Relaxed structures from a DFT study of Fe on Mo's site at the 1/2⟨111⟩ edge dislocation in Mo (Im-3m)

They can include metastable forms and reference structures, such as a clean host or a free molecule. Learned potentials proposed many of the starting structures, and made any amorphous part.

The defect in the dipole's cell (FeMo608, net moment 0.8 μB), relaxed in PBEsol with the first 429 atoms held:
609
Lattice="39.4671 0 0 0.48 30.9928 -2.5555 0 0 7.6665" pbc="T T T"
Mo 0.737 15.525 -1.279
Mo 3.352 15.666 -1.283
Mo 16.553 15.688 -1.271
Mo 5.978 15.79 -1.285
Mo 13.926 15.808 -1.269
Mo 8.623 15.868 -1.281
Mo 11.278 15.875 -1.274
Mo 0.596 20.058 -1.292
Mo 3.249 20.169 -1.292
Mo 16.651 20.191 -1.264
Mo 5.921 20.255 -1.288
Mo 8.605 20.305 -1.281
Mo 11.294 20.31 -1.274
Mo 13.979 20.27 -1.267
Mo 39.84 24.508 -1.276
Mo 3.116 24.606 -1.279
Mo 16.776 24.633 -1.279
Mo 5.853 24.684 -1.278
Mo 8.585 24.732 -1.278
Mo 11.314 24.739 -1.277
Mo 14.043 24.704 -1.277
Mo 36.798 28.696 -1.271
Mo 39.632 28.833 -1.274
Mo 19.711 28.874 -1.284
Mo 2.982 28.958 -1.275
Mo 16.897 29.002 -1.282
Mo 5.782 29.067 -1.276
Mo 8.563 29.141 -1.276
Mo 14.105 29.103 -1.283
Mo 11.332 29.156 -1.281
Mo 7.921 9.15 -0.061
Mo 0.536 0.027 -0.001
Mo 17.433 0.123 -0.001
Mo 3.369 0.162 -0.002
Mo 6.193 0.287 -0.003
Mo 14.602 0.259 -0.001
Mo 8.998 0.365 -0.001
Mo 11.792 0.355 -0.001
Mo 26 4.092 0.002
Mo 28.751 4.053 -0.001
Mo 31.499 4.063 -0.003
Mo 34.255 4.121 -0.004
Mo 23.237 4.174 0.003
Mo 37.024 4.211 -0.005
Mo 0.342 4.321 -0.009
Mo 20.457 4.281 0.006
Mo 3.151 4.448 -0.015
Mo 17.654 4.41 0.012
Mo 6.005 4.602 -0.018
Mo 14.806 4.567 0.015
Mo 11.882 4.737 0
Mo 8.942 4.756 -0.001
Mo 26.061 8.509 -0.007
Mo 28.769 8.474 -0.003
Mo 31.477 8.481 0.001
Mo 34.185 8.527 0.005
Mo 23.36 8.578 -0.009
Mo 36.887 8.604 0.007
Mo 20.668 8.673 -0.008
Mo 39.581 8.703 0.005
Mo 2.783 8.817 0
Mo 17.996 8.785 -0.003
Mo 15.368 8.926 0.015
Mo 5.402 8.957 -0.021
Mo 10.372 9.237 0.008
Mo 36.768 13.08 0.011
Mo 20.845 13.179 -0.012
Mo 39.395 13.207 0.009
Mo 2.541 13.349 0.006
Mo 18.233 13.32 -0.008
Mo 5.145 13.5 0.004
Mo 15.631 13.474 -0.004
Mo 7.76 13.626 0.002
Mo 13.021 13.609 -0.001
Mo 10.391 13.67 0
Mo 39.271 17.75 -0.011
Mo 2.426 17.883 -0.013
Mo 5.066 17.995 -0.012
Mo 15.719 17.981 0.014
Mo 7.724 18.072 -0.007
Mo 10.396 18.096 0.002
Mo 13.065 18.064 0.01
Mo 39.064 22.264 -0.007
Mo 2.286 22.367 -0.008
Mo 15.813 22.448 0.007
Mo 4.986 22.452 -0.007
Mo 7.693 22.509 -0.004
Mo 10.401 22.529 0.001
Mo 13.109 22.507 0.004
Mo 38.8 26.642 0.008
Mo 2.124 26.756 0.004
Mo 4.898 26.854 0.002
Mo 7.657 26.924 0.001
Mo 10.407 26.95 0
Mo 13.156 26.926 -0.003
Mo 15.914 26.857 -0.004
Mo 35.763 30.797 -0.001
Mo 21.696 30.924 -0.001
Mo 38.594 30.931 -0.001
Mo 12.836 9.119 0.058
Mo 4.847 6.682 1.25
Mo 7.726 6.818 1.226
Mo 30.587 1.847 1.276
Mo 25.041 1.926 1.281
Mo 27.819 1.855 1.279
Mo 33.362 1.905 1.274
Mo 22.242 2.038 1.281
Mo 36.157 2.006 1.274
Mo 38.969 2.127 1.272
Mo 19.421 2.17 1.283
Mo 2.33 2.26 1.269
Mo 16.58 2.319 1.285
Mo 5.179 2.408 1.269
Mo 8.033 2.543 1.271
Mo 13.721 2.477 1.281
Mo 10.875 2.571 1.279
Mo 25.12 6.316 1.276
Mo 27.85 6.268 1.276
Mo 30.578 6.262 1.276
Mo 33.309 6.298 1.277
Mo 22.385 6.396 1.278
Mo 36.044 6.367 1.277
Mo 19.643 6.496 1.283
Mo 38.785 6.46 1.275
Mo 2.066 6.567 1.267
Mo 16.886 6.612 1.296
Mo 14.068 6.742 1.31
Mo 11.056 6.852 1.3
Mo 27.882 10.699 1.27
Mo 30.571 10.69 1.277
Mo 33.258 10.725 1.284
Mo 22.534 10.842 1.262
Mo 25.2 10.752 1.264
Mo 35.934 10.801 1.29
Mo 38.594 10.906 1.29
Mo 1.764 11.03 1.288
Mo 19.887 10.957 1.265
Mo 17.268 11.093 1.27
Mo 4.369 11.178 1.281
Mo 14.681 11.264 1.281
Mo 6.945 11.353 1.271
Mo 12.107 11.42 1.286
Mo 9.524 11.462 1.274
Mo 38.463 15.43 1.279
Mo 1.608 15.573 1.275
Mo 17.425 15.642 1.284
Mo 4.225 15.71 1.271
Mo 6.857 15.822 1.271
Mo 14.804 15.772 1.287
Mo 9.509 15.879 1.276
Mo 12.163 15.86 1.284
Mo 1.477 20.097 1.264
Mo 4.138 20.201 1.263
Mo 14.872 20.248 1.29
Mo 6.814 20.276 1.27
Mo 9.502 20.311 1.276
Mo 12.19 20.302 1.284
Mo 1.288 24.542 1.279
Mo 4.029 24.635 1.277
Mo 6.765 24.704 1.276
Mo 9.495 24.739 1.278
Mo 12.223 24.732 1.278
Mo 14.953 24.684 1.278
Mo 37.745 28.743 1.284
Mo 1.106 28.876 1.282
Mo 3.917 28.997 1.28
Mo 17.833 28.961 1.272
Mo 6.712 29.097 1.28
Mo 12.255 29.145 1.275
Mo 15.033 29.074 1.272
Mo 9.486 29.154 1.278
Mo 37.95 4.246 2.55
Mo 1.275 4.361 2.545
Mo 4.096 4.495 2.539
Mo 6.971 4.659 2.537
Mo 26.964 8.493 2.55
Mo 21.564 8.639 2.547
Mo 24.26 8.552 2.547
Mo 6.254 9.014 2.521
Mo 8.748 9.203 2.507
Mo 19.102 13.271 2.546
Mo 0.676 17.796 2.544
Mo 3.303 17.923 2.542
Mo 5.95 18.025 2.544
Mo 0.491 22.3 2.548
Mo 3.185 22.398 2.547
Mo 5.887 22.475 2.549
Mo 1.48 0.072 2.554
Mo 18.378 0.075 2.554
Mo 4.312 0.206 2.554
Mo 15.544 0.216 2.554
Mo 7.13 0.321 2.553
Mo 12.727 0.331 2.556
Mo 9.93 0.373 2.554
Mo 24.16 4.143 2.558
Mo 26.917 4.074 2.557
Mo 29.666 4.051 2.554
Mo 32.417 4.078 2.552
Mo 35.176 4.148 2.552
Mo 21.386 4.243 2.561
Mo 18.592 4.365 2.566
Mo 15.761 4.51 2.57
Mo 12.871 4.684 2.567
Mo 9.923 4.78 2.555
Mo 29.671 8.472 2.554
Mo 32.38 8.492 2.558
Mo 35.087 8.55 2.561
Mo 37.787 8.635 2.562
Mo 1.008 8.739 2.56
Mo 18.882 8.746 2.551
Mo 3.665 8.86 2.552
Mo 16.235 8.876 2.562
Mo 13.665 9.045 2.599
Mo 11.18 9.222 2.593
Mo 35.006 13.008 2.566
Mo 37.646 13.12 2.566
Mo 0.801 13.253 2.564
Mo 3.409 13.399 2.561
Mo 16.498 13.422 2.551
Mo 6.015 13.547 2.559
Mo 13.892 13.569 2.553
Mo 8.635 13.652 2.557
Mo 11.269 13.661 2.556
Mo 16.6 17.945 2.569
Mo 13.952 18.041 2.567
Mo 8.614 18.086 2.55
Mo 11.287 18.092 2.56
Mo 16.712 22.421 2.562
Mo 8.596 22.52 2.553
Mo 11.304 22.526 2.557
Mo 14.012 22.491 2.56
Mo 39.732 26.682 2.562
Mo 3.05 26.791 2.558
Mo 16.837 26.826 2.55
Mo 5.819 26.882 2.557
Mo 8.574 26.938 2.556
Mo 11.323 26.948 2.554
Mo 14.074 26.907 2.552
Mo 33.881 30.716 2.556
Mo 36.706 30.841 2.555
Mo 39.539 30.976 2.555
Mo 28.742 1.844 3.833
Mo 25.969 1.896 3.836
Mo 31.511 1.86 3.83
Mo 34.292 1.935 3.829
Mo 23.177 1.997 3.836
Mo 37.092 2.045 3.829
Mo 20.364 2.124 3.837
Mo 0.443 2.17 3.827
Mo 3.277 2.308 3.824
Mo 17.53 2.267 3.84
Mo 14.674 2.425 3.839
Mo 6.132 2.458 3.825
Mo 8.98 2.568 3.826
Mo 11.822 2.555 3.837
Mo 26.031 6.296 3.831
Mo 28.759 6.262 3.831
Mo 31.488 6.269 3.831
Mo 34.22 6.318 3.832
Mo 23.297 6.366 3.832
Mo 36.957 6.397 3.832
Mo 0.233 6.494 3.828
Mo 20.558 6.461 3.835
Mo 2.987 6.605 3.816
Mo 17.809 6.572 3.845
Mo 5.788 6.724 3.801
Mo 8.73 6.847 3.791
Mo 26.093 10.73 3.821
Mo 28.778 10.691 3.827
Mo 31.467 10.697 3.834
Mo 34.152 10.747 3.842
Mo 23.421 10.809 3.817
Mo 36.823 10.834 3.845
Mo 20.767 10.916 3.819
Mo 39.476 10.945 3.845
Mo 18.138 11.045 3.824
Mo 2.636 11.076 3.842
Mo 5.231 11.236 3.833
Mo 15.54 11.203 3.832
Mo 7.805 11.399 3.826
Mo 12.967 11.376 3.841
Mo 10.387 11.468 3.835
Mo 39.334 15.478 3.833
Mo 2.48 15.62 3.828
Mo 18.296 15.595 3.837
Mo 15.679 15.732 3.841
Mo 5.101 15.752 3.825
Mo 7.739 15.848 3.828
Mo 13.045 15.837 3.841
Mo 10.394 15.881 3.835
Mo 39.184 20.016 3.82
Mo 2.362 20.134 3.819
Mo 5.028 20.23 3.821
Mo 15.762 20.221 3.846
Mo 7.709 20.293 3.827
Mo 10.398 20.313 3.834
Mo 13.085 20.288 3.841
Mo 38.925 24.473 3.838
Mo 2.202 24.575 3.833
Mo 4.942 24.661 3.832
Mo 7.675 24.72 3.832
Mo 10.405 24.741 3.833
Mo 13.133 24.72 3.833
Mo 15.864 24.66 3.832
Mo 38.689 28.789 3.839
Mo 2.045 28.918 3.836
Mo 18.771 28.919 3.827
Mo 4.851 29.034 3.835
Mo 15.964 29.04 3.828
Mo 7.638 29.122 3.835
Mo 13.179 29.128 3.829
Mo 10.409 29.159 3.832
Mo 15.018 6.695 3.86
Mo 12.106 6.833 3.881
Mo 19.324 0.027 5.11
Mo 2.425 0.117 5.11
Mo 5.254 0.248 5.109
Mo 16.488 0.17 5.109
Mo 8.065 0.348 5.109
Mo 13.663 0.298 5.111
Mo 10.86 0.369 5.109
Mo 25.081 4.116 5.113
Mo 27.834 4.061 5.111
Mo 30.582 4.054 5.108
Mo 33.335 4.097 5.107
Mo 22.313 4.207 5.115
Mo 36.099 4.179 5.106
Mo 19.526 4.322 5.119
Mo 38.878 4.283 5.103
Mo 2.211 4.403 5.099
Mo 5.047 4.546 5.093
Mo 16.71 4.458 5.126
Mo 13.843 4.626 5.127
Mo 7.948 4.712 5.099
Mo 10.895 4.772 5.108
Mo 25.16 8.528 5.103
Mo 27.866 8.482 5.106
Mo 30.574 8.474 5.11
Mo 33.283 8.508 5.114
Mo 22.462 8.607 5.102
Mo 35.988 8.576 5.117
Mo 19.774 8.708 5.104
Mo 38.685 8.668 5.117
Mo 1.898 8.776 5.114
Mo 17.114 8.829 5.112
Mo 4.54 8.907 5.101
Mo 14.512 8.981 5.139
Mo 7.095 9.082 5.061
Mo 9.574 9.234 5.087
Mo 35.888 13.042 5.121
Mo 19.972 13.224 5.099
Mo 38.521 13.163 5.121
Mo 1.672 13.3 5.119
Mo 4.277 13.45 5.115
Mo 17.365 13.37 5.104
Mo 14.762 13.523 5.107
Mo 6.886 13.59 5.114
Mo 12.146 13.64 5.111
Mo 9.513 13.667 5.112
Mo 38.4 17.703 5.101
Mo 1.55 17.84 5.099
Mo 17.478 17.906 5.124
Mo 4.184 17.96 5.098
Mo 14.837 18.013 5.123
Mo 6.836 18.051 5.101
Mo 9.504 18.094 5.109
Mo 12.177 18.081 5.118
Mo 1.388 22.334 5.103
Mo 4.085 22.426 5.103
Mo 6.79 22.494 5.105
Mo 9.499 22.527 5.11
Mo 12.207 22.519 5.113
Mo 14.913 22.471 5.117
Mo 37.864 26.6 5.121
Mo 1.196 26.72 5.116
Mo 3.974 26.824 5.113
Mo 17.761 26.792 5.105
Mo 6.739 26.905 5.112
Mo 9.491 26.947 5.111
Mo 12.239 26.94 5.108
Mo 14.993 26.884 5.107
Mo 34.821 30.755 5.111
Mo 37.65 30.886 5.111
Mo 20.75 30.972 5.11
Mo 12.011 9.179 5.168
Mo 6.746 6.771 6.35
Mo 29.665 1.842 6.388
Mo 26.895 1.872 6.391
Mo 32.435 1.88 6.385
Mo 24.11 1.959 6.391
Mo 35.223 1.969 6.385
Mo 21.304 2.08 6.392
Mo 38.03 2.085 6.383
Mo 1.385 2.214 6.382
Mo 18.477 2.218 6.394
Mo 4.227 2.357 6.38
Mo 15.628 2.372 6.396
Mo 7.084 2.505 6.384
Mo 12.77 2.521 6.391
Mo 9.927 2.575 6.386
Mo 24.209 6.34 6.387
Mo 26.94 6.28 6.386
Mo 29.668 6.26 6.387
Mo 32.398 6.281 6.387
Mo 35.132 6.341 6.387
Mo 21.472 6.427 6.389
Mo 37.871 6.428 6.387
Mo 1.149 6.53 6.381
Mo 18.727 6.533 6.397
Mo 3.913 6.644 6.367
Mo 15.956 6.653 6.412
Mo 13.098 6.794 6.433
Mo 9.837 6.851 6.375
Mo 26.987 10.712 6.378
Mo 29.674 10.688 6.385
Mo 32.363 10.709 6.392
Mo 24.31 10.779 6.374
Mo 35.044 10.772 6.399
Mo 21.649 10.878 6.373
Mo 37.71 10.868 6.401
Mo 0.888 10.987 6.401
Mo 19.011 11 6.377
Mo 3.505 11.125 6.396
Mo 16.403 11.146 6.383
Mo 6.089 11.297 6.385
Mo 13.826 11.325 6.396
Mo 8.665 11.438 6.381
Mo 11.248 11.452 6.396
Mo 37.592 15.383 6.391
Mo 28.145 24.059 -1.35
Mo 19.163 15.545 -1.277
Mo 27.085 19.619 -1.289
Mo 29.644 19.557 -1.286
Mo 32.219 19.649 -1.274
Mo 24.515 19.775 -1.292
Mo 34.806 19.796 -1.28
Mo 21.925 19.95 -1.275
Mo 37.42 19.933 -1.289
Mo 19.302 20.084 -1.268
Mo 25.105 24.271 -1.321
Mo 22.285 24.422 -1.299
Mo 37.089 24.394 -1.265
Mo 19.523 24.541 -1.287
Mo 28.268 28.424 -1.28
Mo 31.106 28.441 -1.271
Mo 25.431 28.54 -1.284
Mo 33.958 28.56 -1.269
Mo 22.567 28.717 -1.285
Mo 31.405 24.168 -1.209
Mo 34.304 24.285 -1.247
Mo 26.366 21.899 -0.109
Mo 28.789 12.911 -0.006
Mo 31.46 12.92 0.003
Mo 26.12 12.955 -0.014
Mo 34.121 12.984 0.008
Mo 23.472 13.052 -0.017
Mo 28.795 17.344 -0.008
Mo 26.166 17.408 -0.002
Mo 31.423 17.374 -0.007
Mo 34.039 17.481 -0.006
Mo 23.563 17.565 -0.002
Mo 36.651 17.616 -0.008
Mo 20.963 17.723 0.005
Mo 18.351 17.863 0.011
Mo 28.807 21.796 -0.02
Mo 33.767 22.014 0.026
Mo 23.828 22.109 -0.026
Mo 36.387 22.147 0.002
Mo 21.189 22.255 -0.003
Mo 18.511 22.363 0.004
Mo 27.274 26.248 -0.012
Mo 30.192 26.229 0
Mo 33.136 26.369 0.019
Mo 24.358 26.455 -0.016
Mo 35.992 26.512 0.017
Mo 21.503 26.628 -0.015
Mo 18.694 26.756 -0.008
Mo 30.144 30.628 0
Mo 27.352 30.656 0
Mo 32.946 30.688 0.002
Mo 24.542 30.769 -0.001
Mo 31.249 21.832 0.078
Mo 26.079 24.204 1.235
Mo 23.217 24.379 1.25
Mo 27.909 15.134 1.27
Mo 30.563 15.133 1.277
Mo 25.265 15.22 1.264
Mo 33.211 15.194 1.281
Mo 22.642 15.35 1.269
Mo 35.841 15.304 1.281
Mo 20.033 15.496 1.276
Mo 27.936 19.559 1.269
Mo 30.507 19.571 1.288
Mo 25.365 19.704 1.264
Mo 33.087 19.682 1.286
Mo 35.676 19.842 1.272
Mo 22.791 19.895 1.276
Mo 20.179 20.042 1.286
Mo 38.298 19.976 1.266
Mo 17.538 20.159 1.29
Mo 29.291 24.13 1.304
Mo 32.403 24.208 1.321
Mo 35.242 24.32 1.305
Mo 38.009 24.432 1.286
Mo 20.44 24.504 1.266
Mo 17.692 24.606 1.274
Mo 29.212 28.418 1.28
Mo 26.381 28.489 1.271
Mo 32.053 28.473 1.281
Mo 34.908 28.606 1.286
Mo 23.524 28.656 1.271
Mo 20.665 28.823 1.27
Mo 27.008 12.936 2.543
Mo 24.352 13.014 2.539
Mo 21.717 13.133 2.54
Mo 29.675 17.33 2.549
Mo 37.521 17.663 2.547
Mo 27.171 21.818 2.479
Mo 24.686 22.051 2.523
Mo 22.074 22.211 2.549
Mo 25.339 26.374 2.545
Mo 22.448 26.576 2.539
Mo 19.627 26.717 2.546
Mo 29.68 12.906 2.553
Mo 32.349 12.937 2.561
Mo 27.044 17.379 2.551
Mo 32.297 17.403 2.552
Mo 24.433 17.515 2.558
Mo 34.911 17.524 2.551
Mo 21.831 17.672 2.558
Mo 19.223 17.819 2.565
Mo 29.582 21.77 2.646
Mo 32.063 21.902 2.625
Mo 34.626 22.059 2.575
Mo 37.272 22.186 2.555
Mo 19.407 22.33 2.559
Mo 28.254 26.217 2.558
Mo 31.197 26.276 2.563
Mo 34.097 26.421 2.576
Mo 36.933 26.557 2.569
Mo 28.284 30.635 2.556
Mo 31.076 30.639 2.557
Mo 25.483 30.724 2.554
Mo 22.653 30.865 2.555
Mo 28.793 15.127 3.827
Mo 31.448 15.145 3.835
Mo 26.143 15.184 3.822
Mo 34.089 15.228 3.838
Mo 23.514 15.303 3.821
Mo 36.715 15.345 3.836
Mo 20.902 15.447 3.829
Mo 28.79 19.549 3.831
Mo 26.231 19.661 3.833
Mo 33.943 19.744 3.837
Mo 23.658 19.843 3.831
Mo 36.547 19.889 3.826
Mo 21.056 19.998 3.839
Mo 18.422 20.123 3.845
Mo 27.114 24.085 3.815
Mo 24.154 24.333 3.798
Mo 21.362 24.465 3.818
Mo 18.606 24.574 3.828
Mo 27.326 28.449 3.829
Mo 30.159 28.42 3.84
Mo 33.006 28.515 3.84
Mo 24.479 28.597 3.826
Mo 35.859 28.654 3.841
Mo 21.615 28.771 3.827
Mo 31.364 19.601 3.851
Mo 30.446 24.159 3.872
Mo 33.367 24.249 3.874
Mo 36.169 24.357 3.853
Mo 27.898 12.919 5.102
Mo 30.57 12.912 5.111
Mo 25.235 12.984 5.095
Mo 33.236 12.957 5.118
Mo 22.592 13.09 5.095
Mo 30.548 17.349 5.106
Mo 27.918 17.356 5.107
Mo 33.17 17.439 5.106
Mo 25.301 17.463 5.11
Mo 22.698 17.618 5.111
Mo 35.781 17.571 5.105
Mo 20.095 17.772 5.118
Fe 27.956 21.628 5.071
Mo 25.585 22.013 5.051
Mo 35.491 22.106 5.119
Mo 22.965 22.164 5.098
Mo 38.164 22.224 5.107
Mo 20.305 22.293 5.112
Mo 17.613 22.394 5.116
Mo 29.225 26.201 5.11
Mo 26.302 26.305 5.097
Mo 32.172 26.322 5.136
Mo 23.402 26.518 5.095
Mo 35.047 26.469 5.129
Mo 20.562 26.674 5.099
Mo 29.214 30.626 5.113
Mo 26.419 30.686 5.11
Mo 32.009 30.658 5.113
Mo 23.599 30.815 5.111
Mo 30.314 21.844 5.175
Mo 32.87 21.971 5.156
Mo 29.679 15.125 6.386
Mo 27.027 15.157 6.378
Mo 32.33 15.168 6.392
Mo 24.387 15.257 6.376
Mo 34.966 15.264 6.392
Mo 21.771 15.399 6.381
